Relaxed point defects in KGe3As3 (Pbam)

Each is one defect in a periodic cell, named by the atoms that it adds and removes. Nearby atoms may have rearranged, and its site needn't be the most stable one. Unless it was free, the lattice is the bulk crystal's, which may come from another functional.

K in place of one Ge atom (As36Ge35K13, charge -2, atomic moments summing to 0.6 μB), loosely relaxed in r2SCAN:
84
Lattice="-10.4637 0 0 0 0 -11.3342 0 -19.2776 0" pbc="T T T"
K -3.388 -13.252 -11.315
Ge -6.508 -9.955 -11.256
Ge -4.142 -9.293 -11.304
As -1.056 -7.15 -11.32
Ge -3.511 -6.904 -11.32
K -7.168 -6.047 -11.28
Ge -8.583 -2.669 -11.333
Ge -4.216 -18.554 -9.462
As -8.137 -18.469 -9.45
As -1.066 -15.262 -9.459
As -2.904 -10.269 -9.451
As -2.246 -0.785 -9.451
Ge -6.186 -0.722 -9.452
As -6.427 -13.642 -9.447
K -10.156 -11.643 -9.444
As -7.796 -8.997 -9.447
Ge -0.738 -8.751 -9.444
As -4.227 -5.542 -9.435
As -9.363 -3.945 -9.439
Ge -1.141 -18.928 -7.571
As -4.296 -16.984 -7.579
Ge -1.833 -16.562 -7.568
K -3.389 -13.247 -7.586
Ge -6.508 -9.957 -7.645
Ge -4.138 -9.293 -7.583
As -1.054 -7.159 -7.562
Ge -3.509 -6.903 -7.555
K -7.175 -6.059 -7.612
As -6.123 -2.279 -7.557
Ge -9.255 -0.302 -7.557
K -8.465 -15.566 -7.527
K -1.891 -3.805 -7.543
Ge -8.588 -2.671 -7.546
Ge -7.05 -12.361 -7.441
As -9.407 -12.448 -6.669
As -8.143 -18.466 -5.666
Ge -4.217 -18.544 -5.683
As -1.066 -15.3 -5.672
Ge -9.499 -10.275 -5.678
As -2.94 -10.319 -5.689
As -7.503 -8.853 -5.674
Ge -1 -8.771 -5.717
As -4.263 -5.582 -5.656
As -9.358 -3.962 -5.661
As -2.253 -0.783 -5.686
Ge -6.186 -0.714 -5.669
As -6.053 -13.641 -5.622
Ge -1.148 -18.949 -3.789
As -4.31 -16.991 -3.788
Ge -1.851 -16.599 -3.794
K -8.558 -15.334 -3.786
K -3.113 -13.187 -3.782
Ge -6.937 -12.346 -3.782
As -9.489 -11.942 -3.771
Ge -6.394 -9.959 -3.78
Ge -4.065 -9.267 -3.773
As -0.978 -7.263 -3.777
Ge -3.468 -6.888 -3.782
K -7.156 -5.951 -3.782
K -1.886 -3.799 -3.78
Ge -8.585 -2.662 -3.782
As -6.118 -2.268 -3.773
Ge -9.258 -0.299 -3.776
As -8.143 -18.459 -1.896
Ge -4.218 -18.545 -1.893
As -1.072 -15.303 -1.913
As -6.059 -13.64 -1.94
Ge -9.499 -10.258 -1.878
As -2.934 -10.315 -1.869
As -7.498 -8.844 -1.88
As -4.25 -5.587 -1.895
As -9.353 -3.95 -1.891
As -2.252 -0.783 -1.887
Ge -6.188 -0.709 -1.883
Ge -1.003 -8.762 -1.83
As -9.403 -12.431 -0.886
Ge -7.049 -12.357 -0.118
Ge -1.141 -18.931 -0.003
As -4.3 -16.977 -0.005
Ge -1.836 -16.565 -0.014
K -8.474 -15.56 -0.044
K -1.894 -3.799 -0.007
As -6.118 -2.286 -0.005
Ge -9.254 -0.302 -0.003

K in place of one As atom (As35Ge36K13, charge +2), relaxed in r2SCAN:
84
Lattice="-10.4637 0 0 0 0 -11.3342 0 -19.2776 0" pbc="T T T"
K -3.362 -13.38 -11.331
As -9.507 -11.998 -11.331
Ge -4.061 -9.35 -11.326
Ge -8.557 -2.577 -11.312
As -6.134 -2.218 -11.304
Ge -9.262 -0.229 -11.306
Ge -4.18 -18.483 -9.451
As -8.129 -18.401 -9.437
As -1.063 -15.249 -9.448
As -6.282 -13.637 -9.448
As -2.971 -10.485 -9.448
Ge -9.466 -10.443 -9.448
Ge -0.981 -9.035 -9.446
As -7.549 -8.862 -9.445
As -3.942 -5.689 -9.441
K -0.266 -4.907 -9.446
As -2.218 -0.73 -9.441
Ge -6.16 -0.619 -9.446
As -4.28 -16.952 -7.551
Ge -1.816 -16.532 -7.555
K -3.358 -13.381 -7.564
Ge -7.036 -12.345 -7.56
As -9.506 -11.999 -7.566
Ge -6.413 -9.968 -7.564
Ge -4.06 -9.351 -7.564
Ge -8.56 -2.592 -7.587
As -6.144 -2.214 -7.586
Ge -9.258 -0.239 -7.561
Ge -1.142 -18.891 -7.536
K -8.571 -15.477 -7.549
As -0.858 -7.494 -7.537
Ge -3.286 -7.023 -7.526
K -6.876 -5.987 -7.47
K -3.025 -3.297 -7.357
As -9.312 -4.037 -5.768
Ge -4.19 -18.507 -5.66
As -1.058 -15.227 -5.679
As -6.271 -13.645 -5.678
Ge -9.46 -10.461 -5.669
As -2.957 -10.487 -5.687
As -7.539 -8.897 -5.661
As -8.127 -18.481 -5.64
Ge -0.961 -9.033 -5.645
As -4.096 -5.774 -5.625
Ge -6.162 -0.696 -5.639
As -2.218 -0.721 -5.625
Ge -1.11 -18.862 -3.779
As -4.281 -16.942 -3.783
Ge -1.811 -16.513 -3.79
K -8.561 -15.503 -3.784
K -3.363 -13.369 -3.783
Ge -7.042 -12.364 -3.786
As -9.509 -12.012 -3.781
Ge -6.415 -9.997 -3.778
Ge -4.06 -9.408 -3.777
As -0.87 -7.457 -3.773
Ge -3.324 -7.087 -3.777
K -7.101 -5.996 -3.779
K -1.69 -3.917 -3.783
Ge -8.566 -2.703 -3.782
As -6.111 -2.297 -3.769
Ge -9.262 -0.329 -3.773
As -8.136 -18.483 -1.906
Ge -4.195 -18.502 -1.899
As -1.07 -15.239 -1.889
As -6.277 -13.64 -1.89
Ge -9.459 -10.462 -1.894
As -2.958 -10.49 -1.873
Ge -0.962 -9.035 -1.904
As -7.543 -8.893 -1.894
As -4.089 -5.771 -1.927
Ge -6.163 -0.689 -1.905
As -2.224 -0.719 -1.927
As -9.318 -4.022 -1.78
K -3.016 -3.301 -0.194
K -6.871 -5.987 -0.084
Ge -1.146 -18.893 -0.02
As -4.285 -16.945 -0.012
Ge -1.819 -16.533 -0.002
K -8.572 -15.475 -0.008
Ge -7.036 -12.343 -0.002
Ge -6.415 -9.967 0
As -0.856 -7.49 -0.017
Ge -3.286 -7.022 -0.025

K in place of one As atom (As35Ge36K13, charge -2), relaxed in r2SCAN:
84
Lattice="-10.4637 0 0 0 0 -11.3342 0 -19.2776 0" pbc="T T T"
K -0.381 -12.629 -11.329
Ge -7.43 -12.44 -11.326
Ge -6.348 -10.136 -11.332
Ge -4.015 -9.36 -11.33
As -0.923 -7.242 -11.332
Ge -3.385 -6.972 -11.333
Ge -8.592 -2.703 -11.333
As -6.132 -2.299 -11.328
Ge -9.285 -0.342 -11.332
Ge -9.363 -10.364 -9.714
As -1.132 -15.313 -9.467
As -2.775 -10.357 -9.459
As -7.39 -8.853 -9.467
Ge -4.253 -18.572 -9.443
As -8.181 -18.498 -9.437
As -6.349 -13.68 -9.41
Ge -0.791 -8.789 -9.413
As -4.14 -5.631 -9.445
As -9.341 -3.987 -9.434
As -2.284 -0.807 -9.437
Ge -6.219 -0.736 -9.441
Ge -1.181 -18.946 -7.557
As -4.338 -16.992 -7.57
Ge -1.884 -16.58 -7.551
Ge -7.112 -12.327 -7.574
As -9.54 -11.807 -7.623
Ge -6.351 -9.989 -7.583
Ge -3.993 -9.347 -7.568
K -7.1 -6.011 -7.568
K -8.661 -15.37 -7.537
K -3.438 -13.254 -7.55
As -0.946 -7.209 -7.529
Ge -3.409 -6.951 -7.549
K -1.881 -3.825 -7.543
Ge -8.602 -2.692 -7.541
As -6.143 -2.282 -7.543
Ge -9.296 -0.327 -7.545
As -8.185 -18.47 -5.668
Ge -4.248 -18.546 -5.668
As -1.159 -15.254 -5.674
As -6.36 -13.612 -5.664
As -2.826 -10.364 -5.667
Ge -9.437 -10.341 -5.68
As -7.438 -8.871 -5.671
Ge -0.89 -8.798 -5.667
As -4.219 -5.649 -5.665
As -9.358 -4 -5.662
As -2.286 -0.792 -5.662
Ge -6.218 -0.71 -5.663
Ge -1.179 -18.945 -3.777
As -4.342 -16.991 -3.769
Ge -1.887 -16.578 -3.794
K -8.672 -15.368 -3.799
K -3.445 -13.255 -3.788
Ge -7.126 -12.322 -3.765
Ge -6.359 -9.985 -3.757
Ge -4 -9.341 -3.763
As -0.942 -7.219 -3.797
Ge -3.408 -6.949 -3.783
K -7.105 -6.018 -3.764
K -1.876 -3.829 -3.788
Ge -8.601 -2.694 -3.784
As -6.141 -2.285 -3.783
Ge -9.295 -0.33 -3.786
As -9.552 -11.793 -3.732
Ge -4.253 -18.578 -1.9
As -8.181 -18.5 -1.899
As -1.143 -15.314 -1.873
As -6.366 -13.673 -1.924
As -2.786 -10.359 -1.881
As -7.396 -8.856 -1.857
Ge -0.798 -8.797 -1.914
As -4.14 -5.631 -1.887
As -9.343 -3.991 -1.893
As -2.284 -0.814 -1.898
Ge -6.22 -0.741 -1.885
Ge -9.371 -10.375 -1.631
Ge -1.177 -18.98 -0.005
As -4.344 -17.025 -0.007
Ge -1.888 -16.622 0
K -8.271 -15.685 0.001
K -3.827 -13.345 -0.007
K -7.041 -6.009 0
K -1.834 -3.855 0

K in place of one As atom (As35Ge36K13, charge +1, atomic moments summing to 0.6 μB), loosely relaxed in r2SCAN:
84
Lattice="-10.4637 0 0 0 0 -11.3342 0 -19.2776 0" pbc="T T T"
K -3.359 -13.422 -11.332
As -9.508 -11.998 -11.332
Ge -4.051 -9.358 -11.328
As -6.181 -2.204 -11.308
Ge -9.238 -0.306 -11.324
Ge -8.612 -2.688 -11.205
Ge -4.188 -18.488 -9.453
As -8.157 -18.422 -9.444
As -1.057 -15.246 -9.45
As -6.287 -13.641 -9.448
As -2.965 -10.499 -9.448
Ge -9.457 -10.44 -9.449
Ge -0.977 -9.039 -9.445
As -7.538 -8.858 -9.444
As -3.951 -5.695 -9.441
K -0.242 -4.837 -9.447
As -2.212 -0.718 -9.443
Ge -6.179 -0.62 -9.444
Ge -8.608 -2.702 -7.675
As -4.261 -16.947 -7.555
Ge -1.795 -16.544 -7.556
K -8.571 -15.531 -7.554
K -3.359 -13.42 -7.562
Ge -7.038 -12.346 -7.56
As -9.506 -11.996 -7.566
Ge -6.406 -9.967 -7.56
Ge -4.05 -9.358 -7.563
As -6.183 -2.203 -7.579
Ge -9.238 -0.316 -7.564
Ge -1.107 -18.899 -7.54
As -0.858 -7.492 -7.542
Ge -3.288 -7.024 -7.528
K -6.905 -5.902 -7.462
K -3.073 -3.253 -7.359
As -8.135 -18.479 -5.664
Ge -4.198 -18.495 -5.658
As -1.048 -15.221 -5.68
As -6.278 -13.647 -5.678
Ge -9.451 -10.457 -5.668
As -2.949 -10.497 -5.684
As -7.53 -8.887 -5.66
As -9.308 -4.008 -5.712
Ge -6.171 -0.681 -5.652
Ge -0.956 -9.032 -5.648
As -4.096 -5.775 -5.628
As -2.218 -0.7 -5.63
Ge -1.095 -18.861 -3.781
As -4.266 -16.926 -3.781
Ge -1.799 -16.514 -3.788
K -8.566 -15.546 -3.781
K -3.358 -13.401 -3.781
Ge -7.041 -12.365 -3.784
As -9.507 -12.008 -3.779
Ge -6.407 -9.996 -3.779
Ge -4.051 -9.407 -3.776
As -0.866 -7.46 -3.772
Ge -3.319 -7.082 -3.778
K -7.125 -5.932 -3.778
K -1.664 -3.881 -3.78
Ge -8.572 -2.697 -3.777
As -6.109 -2.259 -3.769
Ge -9.244 -0.32 -3.775
As -8.135 -18.473 -1.895
Ge -4.199 -18.489 -1.897
As -1.056 -15.229 -1.888
As -6.282 -13.643 -1.888
Ge -9.449 -10.456 -1.892
As -2.949 -10.501 -1.875
Ge -0.957 -9.035 -1.901
As -7.53 -8.884 -1.894
As -4.089 -5.776 -1.924
Ge -6.168 -0.673 -1.894
As -2.221 -0.7 -1.928
As -9.307 -3.996 -1.832
K -3.074 -3.253 -0.193
K -6.902 -5.901 -0.09
Ge -1.112 -18.902 -0.023
As -4.267 -16.934 -0.008
Ge -1.799 -16.547 -0.006
K -8.572 -15.53 -0.004
Ge -7.039 -12.346 -0.001
Ge -6.408 -9.969 -0.001
As -0.858 -7.489 -0.011
Ge -3.29 -7.023 -0.022

K in place of one As atom (As35Ge36K13, charge -1, atomic moments summing to 0.5 μB), relaxed in r2SCAN:
84
Lattice="-10.4637 0 0 0 0 -11.3342 0 -19.2776 0" pbc="T T T"
K -0.406 -12.615 -11.319
Ge -3.969 -9.355 -11.326
As -0.856 -7.305 -11.332
Ge -3.32 -6.984 -11.327
K -7.041 -5.964 -11.333
K -1.832 -3.834 -11.332
Ge -8.611 -2.7 -11.328
As -6.15 -2.3 -11.331
Ge -9.296 -0.336 -11.333
Ge -9.306 -10.403 -9.656
As -1.174 -15.297 -9.47
As -6.523 -13.598 -9.477
As -2.776 -10.405 -9.462
Ge -4.257 -18.584 -9.447
As -8.18 -18.505 -9.439
Ge -0.778 -8.856 -9.421
As -7.402 -8.806 -9.416
As -4.104 -5.664 -9.447
As -9.354 -3.991 -9.432
As -2.285 -0.81 -9.433
Ge -6.222 -0.747 -9.437
Ge -1.184 -18.94 -7.559
As -4.351 -17.006 -7.572
Ge -1.901 -16.58 -7.551
K -3.48 -13.29 -7.562
As -9.542 -11.786 -7.574
Ge -6.315 -9.975 -7.573
Ge -3.953 -9.363 -7.56
Ge -3.36 -6.973 -7.555
K -7.051 -5.93 -7.553
K -8.697 -15.398 -7.539
Ge -7.133 -12.295 -7.544
As -0.901 -7.248 -7.549
K -1.876 -3.815 -7.543
Ge -8.628 -2.691 -7.537
As -6.165 -2.291 -7.541
Ge -9.302 -0.323 -7.546
Ge -4.266 -18.552 -5.667
As -8.19 -18.471 -5.668
As -1.187 -15.247 -5.673
As -6.362 -13.638 -5.681
As -2.788 -10.395 -5.664
Ge -9.41 -10.279 -5.682
As -7.391 -8.839 -5.672
Ge -0.879 -8.795 -5.661
As -4.15 -5.688 -5.656
As -9.374 -4.007 -5.661
As -2.294 -0.779 -5.664
Ge -6.232 -0.72 -5.662
Ge -1.184 -18.937 -3.778
As -4.352 -17.002 -3.765
Ge -1.901 -16.575 -3.79
K -8.7 -15.396 -3.807
K -3.482 -13.291 -3.779
Ge -7.135 -12.299 -3.818
As -9.546 -11.787 -3.794
Ge -6.327 -9.975 -3.769
Ge -3.961 -9.364 -3.762
As -0.892 -7.271 -3.755
Ge -3.356 -6.979 -3.764
K -7.066 -5.937 -3.775
K -1.871 -3.821 -3.783
Ge -8.625 -2.69 -3.787
As -6.161 -2.295 -3.785
Ge -9.302 -0.322 -3.784
Ge -4.257 -18.587 -1.895
As -8.18 -18.504 -1.898
As -1.177 -15.293 -1.871
As -6.51 -13.599 -1.887
As -2.791 -10.415 -1.867
Ge -0.78 -8.886 -1.889
As -7.416 -8.815 -1.911
As -4.104 -5.669 -1.875
As -9.351 -3.988 -1.891
As -2.284 -0.812 -1.9
Ge -6.223 -0.747 -1.892
Ge -9.299 -10.442 -1.696
Ge -1.188 -18.976 -0.003
As -4.357 -17.034 -0.005
Ge -1.905 -16.623 -0.004
K -8.37 -15.71 -0.008
K -3.849 -13.487 -0.005
Ge -7.355 -12.223 -0.021
Ge -6.336 -9.953 0.001

Ge in place of one K atom (As36Ge37K11, charge +1), relaxed in r2SCAN:
84
Lattice="-10.4637 0 0 0 0 -11.3342 0 -19.2776 0" pbc="T T T"
Ge -1.748 -16.579 -11.331
K -1.791 -3.722 -11.332
Ge -8.525 -2.644 -11.329
As -6.047 -2.3 -11.33
Ge -9.154 -0.274 -11.33
As -6.602 -13.688 -9.582
Ge -4.129 -18.566 -9.46
As -8.021 -18.455 -9.461
As -1.082 -15.198 -9.466
As -3.07 -10.496 -9.469
Ge -1.097 -8.996 -9.453
Ge -9.591 -10.427 -9.396
As -7.659 -8.867 -9.384
As -4.122 -5.672 -9.434
As -9.292 -3.942 -9.439
As -2.139 -0.759 -9.44
Ge -6.097 -0.734 -9.447
Ge -1.031 -18.907 -7.563
As -4.217 -17.004 -7.573
Ge -1.762 -16.555 -7.557
K -8.671 -15.679 -7.643
K -3.473 -13.493 -7.551
Ge -6.489 -10.063 -7.58
Ge -4.147 -9.375 -7.558
As -0.988 -7.448 -7.56
K -1.797 -3.733 -7.551
As -6.056 -2.289 -7.553
Ge -9.148 -0.276 -7.566
Ge -7.251 -12.422 -7.548
As -9.692 -12.017 -7.548
Ge -3.434 -7.005 -7.548
K -7.093 -5.857 -7.545
Ge -8.532 -2.649 -7.546
As -8.026 -18.471 -5.668
Ge -4.127 -18.542 -5.663
As -1.07 -15.208 -5.67
As -6.448 -13.736 -5.674
As -3.049 -10.51 -5.673
Ge -9.587 -10.438 -5.677
As -7.599 -8.972 -5.673
Ge -1.088 -8.999 -5.669
As -4.133 -5.671 -5.668
As -9.304 -3.946 -5.66
Ge -6.086 -0.73 -5.662
As -2.137 -0.735 -5.664
Ge -1.034 -18.906 -3.771
As -4.218 -16.995 -3.76
Ge -1.763 -16.555 -3.783
K -3.472 -13.495 -3.788
Ge -7.246 -12.42 -3.8
As -9.687 -12.013 -3.803
Ge -6.489 -10.06 -3.771
Ge -4.147 -9.372 -3.783
As -0.984 -7.45 -3.776
Ge -3.431 -7.003 -3.789
K -7.09 -5.853 -3.789
K -1.798 -3.731 -3.78
Ge -8.53 -2.647 -3.778
As -6.053 -2.288 -3.77
Ge -9.152 -0.276 -3.765
K -8.673 -15.681 -3.695
As -7.66 -8.867 -1.957
Ge -4.125 -18.564 -1.879
As -8.023 -18.459 -1.875
As -1.083 -15.207 -1.868
As -3.069 -10.496 -1.88
Ge -9.59 -10.429 -1.949
Ge -1.096 -8.998 -1.884
As -4.119 -5.671 -1.902
As -9.29 -3.942 -1.885
As -2.139 -0.762 -1.888
Ge -6.092 -0.732 -1.878
As -6.594 -13.689 -1.769
Ge -1.034 -18.923 -0.001
As -4.209 -16.995 -0.001
Ge -8.708 -14.466 -0.008
K -3.473 -13.528 -0.004
Ge -7.109 -12.123 -0.01
As -9.644 -11.936 -0.005
Ge -6.504 -9.776 -0.007
Ge -4.118 -9.3 -0.005
As -0.945 -7.441 -0.002
Ge -3.389 -6.955 -0.001
K -7.063 -5.816 0

Ge in place of one K atom (As36Ge37K11, charge -1), loosely relaxed in r2SCAN:
84
Lattice="-10.4637 0 0 0 0 -11.3342 0 -19.2776 0" pbc="T T T"
Ge -1.142 -18.913 -11.296
As -4.378 -17.045 -11.292
Ge -1.944 -16.554 -11.33
K -1.822 -3.743 -11.324
Ge -8.613 -2.683 -11.315
As -6.14 -2.324 -11.313
Ge -9.258 -0.302 -11.306
As -1.085 -14.978 -9.702
As -6.353 -13.635 -9.463
Ge -9.483 -10.377 -9.457
As -2.952 -10.442 -9.452
As -7.516 -8.864 -9.474
Ge -0.986 -8.937 -9.451
Ge -4.223 -18.608 -9.409
As -8.137 -18.537 -9.396
As -4.098 -5.662 -9.447
As -9.33 -4.026 -9.432
Ge -6.189 -0.783 -9.402
As -2.232 -0.812 -9.431
K -8.615 -15.576 -7.79
Ge -1.762 -16.596 -7.647
K -3.388 -13.468 -7.574
Ge -7.071 -12.324 -7.581
As -9.541 -11.936 -7.58
Ge -6.412 -9.955 -7.574
Ge -4.061 -9.319 -7.565
As -0.905 -7.373 -7.566
Ge -3.366 -6.962 -7.552
K -7.055 -5.9 -7.557
Ge -1.153 -18.993 -7.497
As -4.248 -17.045 -7.526
K -1.803 -3.743 -7.544
Ge -8.583 -2.739 -7.524
As -6.115 -2.352 -7.52
Ge -9.272 -0.392 -7.525
As -8.137 -18.551 -5.65
As -1.049 -15.29 -5.702
As -6.362 -13.653 -5.701
Ge -9.482 -10.368 -5.699
As -2.951 -10.439 -5.682
Ge -0.987 -8.93 -5.679
As -7.54 -8.83 -5.695
As -4.106 -5.645 -5.668
Ge -4.216 -18.604 -5.644
As -9.331 -4.06 -5.64
As -2.285 -0.868 -5.612
Ge -6.176 -0.798 -5.624
K -3.42 -13.415 -3.871
Ge -1.13 -19.001 -3.769
As -4.249 -17.024 -3.766
Ge -1.776 -16.619 -3.841
Ge -7.066 -12.314 -3.823
As -9.537 -11.921 -3.806
Ge -6.413 -9.944 -3.816
Ge -4.06 -9.319 -3.792
As -0.906 -7.369 -3.789
Ge -3.365 -6.963 -3.787
K -7.06 -5.896 -3.774
K -1.815 -3.754 -3.763
Ge -8.595 -2.73 -3.756
As -6.134 -2.363 -3.734
Ge -9.248 -0.366 -3.749
K -8.609 -15.568 -3.6
As -6.33 -13.623 -1.954
Ge -4.218 -18.58 -1.868
As -8.132 -18.504 -1.872
As -1.33 -15.131 -1.864
Ge -9.474 -10.354 -1.933
As -2.949 -10.436 -1.906
As -7.51 -8.85 -1.905
Ge -0.984 -8.929 -1.903
As -4.101 -5.662 -1.891
As -9.351 -4.019 -1.859
Ge -6.185 -0.764 -1.872
As -2.232 -0.785 -1.841
Ge -9.861 -14.7 -0.213
K -3.519 -13.31 -0.039
Ge -7.096 -12.385 -0.041
As -9.549 -11.936 -0.044
Ge -6.414 -10.011 -0.029
Ge -4.071 -9.33 -0.008
As -0.901 -7.379 -0.004
Ge -3.363 -6.974 -0.004
K -7.066 -5.877 -0.001

Ge in place of one K atom (As36Ge37K11, charge -3), loosely relaxed in r2SCAN:
84
Lattice="-10.4637 0 0 0 0 -11.3342 0 -19.2776 0" pbc="T T T"
Ge -1.134 -18.946 -11.328
As -4.347 -17.074 -11.268
K -3.372 -13.266 -11.331
Ge -6.482 -10.006 -11.274
Ge -4.122 -9.337 -11.26
As -0.953 -7.339 -11.268
Ge -3.407 -6.978 -11.256
K -7.094 -5.927 -11.282
K -1.851 -3.793 -11.287
Ge -8.617 -2.667 -11.291
As -6.14 -2.354 -11.288
Ge -9.238 -0.28 -11.305
As -0.761 -15.09 -9.877
Ge -9.469 -10.297 -9.697
As -6.216 -13.578 -9.459
Ge -4.214 -18.643 -9.388
As -8.104 -18.524 -9.394
As -2.914 -10.339 -9.365
As -7.49 -8.741 -9.4
As -4.12 -5.618 -9.374
As -9.362 -3.99 -9.404
Ge -6.181 -0.807 -9.382
As -2.201 -0.824 -9.432
Ge -0.919 -8.815 -9.296
K -8.538 -15.475 -7.866
Ge -1.871 -16.496 -7.787
As -9.518 -11.839 -7.713
K -3.238 -13.348 -7.622
Ge -7.058 -12.245 -7.63
Ge -1.165 -18.878 -7.536
As -4.344 -17.102 -7.495
Ge -6.411 -9.873 -7.549
Ge -4.067 -9.273 -7.485
K -7.067 -5.88 -7.509
K -1.857 -3.752 -7.509
Ge -8.633 -2.697 -7.494
As -6.159 -2.382 -7.499
Ge -9.283 -0.327 -7.517
As -0.976 -7.205 -7.422
Ge -3.421 -6.903 -7.438
As -1.045 -15.319 -5.767
As -6.284 -13.567 -5.758
Ge -9.477 -10.357 -5.765
As -7.552 -8.792 -5.656
As -2.23 -0.845 -5.653
Ge -4.223 -18.665 -5.644
As -8.101 -18.546 -5.635
As -2.937 -10.376 -5.608
Ge -0.966 -8.866 -5.613
As -9.381 -4.027 -5.613
Ge -6.177 -0.847 -5.59
As -4.184 -5.617 -5.532
Ge -1.801 -16.628 -3.915
K -3.361 -13.334 -3.903
As -9.535 -11.978 -3.922
Ge -1.117 -18.994 -3.779
As -4.264 -17.068 -3.778
K -8.446 -15.519 -3.79
Ge -7.043 -12.301 -3.843
Ge -6.454 -9.923 -3.769
Ge -4.091 -9.311 -3.711
Ge -3.381 -6.965 -3.685
K -7.145 -5.966 -3.694
K -1.848 -3.796 -3.729
Ge -8.617 -2.723 -3.724
As -6.152 -2.409 -3.7
Ge -9.229 -0.343 -3.733
As -0.903 -7.4 -3.648
As -1.403 -15.199 -1.951
As -6.175 -13.559 -1.988
Ge -4.196 -18.607 -1.86
As -8.095 -18.48 -1.865
Ge -9.537 -10.595 -1.895
Ge -6.172 -0.789 -1.851
As -2.216 -0.826 -1.878
As -2.995 -10.429 -1.824
As -7.639 -8.953 -1.843
Ge -0.971 -9 -1.767
As -4.152 -5.652 -1.809
As -9.385 -4 -1.824
Ge -9.652 -14.951 -0.729
As -9.593 -12.422 -0.195
Ge -7.1 -12.426 -0.057
Ge -1.903 -16.588 -0.023

Ge in place of one K atom (As36Ge37K11, charge -2, atomic moments summing to 0.5 μB), loosely relaxed in r2SCAN:
84
Lattice="-10.4637 0 0 0 0 -11.3342 0 -19.2776 0" pbc="T T T"
Ge -1.126 -18.935 -11.287
Ge -1.889 -16.571 -11.322
Ge -4.096 -9.315 -11.305
As -0.919 -7.36 -11.297
Ge -3.38 -6.963 -11.295
K -7.086 -5.902 -11.304
K -1.843 -3.757 -11.288
Ge -8.612 -2.685 -11.288
As -6.137 -2.344 -11.284
Ge -9.241 -0.304 -11.287
As -4.335 -17.054 -11.246
As -0.828 -14.99 -9.859
As -6.285 -13.589 -9.476
Ge -9.485 -10.357 -9.535
Ge -4.217 -18.636 -9.376
As -8.115 -18.541 -9.379
As -2.955 -10.397 -9.414
Ge -0.975 -8.895 -9.382
As -7.526 -8.808 -9.443
As -4.117 -5.638 -9.406
As -9.343 -4.012 -9.398
Ge -6.182 -0.807 -9.37
As -2.212 -0.825 -9.414
K -8.573 -15.544 -7.843
Ge -1.83 -16.549 -7.75
K -3.282 -13.445 -7.638
Ge -7.06 -12.283 -7.607
As -9.532 -11.912 -7.626
Ge -6.424 -9.909 -7.567
Ge -1.164 -18.931 -7.494
As -4.3 -17.099 -7.479
Ge -4.076 -9.296 -7.524
As -0.936 -7.309 -7.503
Ge -3.393 -6.934 -7.496
K -7.08 -5.901 -7.533
K -1.823 -3.754 -7.517
Ge -8.607 -2.722 -7.486
As -6.136 -2.384 -7.491
Ge -9.281 -0.365 -7.506
As -1.04 -15.323 -5.75
As -6.312 -13.605 -5.734
Ge -9.479 -10.374 -5.719
As -7.558 -8.803 -5.684
Ge -4.222 -18.661 -5.618
As -8.114 -18.561 -5.628
As -2.952 -10.41 -5.647
Ge -0.979 -8.91 -5.644
As -4.154 -5.626 -5.609
As -9.356 -4.053 -5.606
As -2.255 -0.874 -5.611
Ge -6.177 -0.841 -5.588
Ge -1.789 -16.639 -3.905
K -3.374 -13.374 -3.906
Ge -1.123 -19.009 -3.756
As -4.256 -17.052 -3.763
Ge -7.041 -12.297 -3.837
As -9.529 -11.952 -3.839
Ge -6.434 -9.918 -3.805
Ge -4.077 -9.309 -3.756
K -8.519 -15.545 -3.689
As -0.914 -7.368 -3.734
Ge -3.382 -6.955 -3.746
K -7.102 -5.923 -3.735
K -1.841 -3.772 -3.734
Ge -8.61 -2.733 -3.719
As -6.145 -2.387 -3.688
Ge -9.237 -0.36 -3.726
As -6.229 -13.572 -1.976
As -8.113 -18.502 -1.852
As -1.402 -15.206 -1.936
Ge -9.493 -10.428 -1.929
As -2.968 -10.416 -1.866
As -7.564 -8.864 -1.892
As -4.128 -5.654 -1.85
Ge -4.192 -18.581 -1.839
Ge -0.977 -8.941 -1.848
As -9.374 -4.019 -1.824
Ge -6.165 -0.77 -1.836
As -2.219 -0.804 -1.836
Ge -9.759 -14.735 -0.583
Ge -7.07 -12.369 -0.065
As -9.547 -12.076 -0.102
K -3.424 -13.294 -0.03
Ge -6.444 -9.976 -0.002
